Relaxed structures from a DFT study of a free-standing 0.63 nm thick (100) film of W (Im-3m); 4 atomic layers

They can include metastable forms, forms that only their symmetry keeps from distorting, and reference structures, such as a clean host or a free molecule. Many lattices were held, and may come from another functional.

A film (4 W atoms), relaxed in PBEsol:
4
Lattice="3.1728 0 0 0 3.1728 0 0 0 19.8" pbc="T T F"
W 1.586 1.586 7.718
W 0 0 9.037
W 1.586 1.586 10.763
W 0 0 12.082

A film (4 W atoms), relaxed in r2SCAN:
4
Lattice="3.1728 0 0 0 3.1728 0 0 0 19.8" pbc="T T F"
W 1.586 1.586 7.7
W 0 0 9.025
W 1.586 1.586 10.775
W 0 0 12.1

A film (4 W atoms, net moment 0.8 μB), relaxed in r2SCAN:
4
Lattice="3.1728 0 0 0 3.1728 0 0 0 19.8" pbc="T T F"
W 1.586 1.586 7.693
W 0 0 9.03
W 1.586 1.586 10.77
W 0 0 12.107
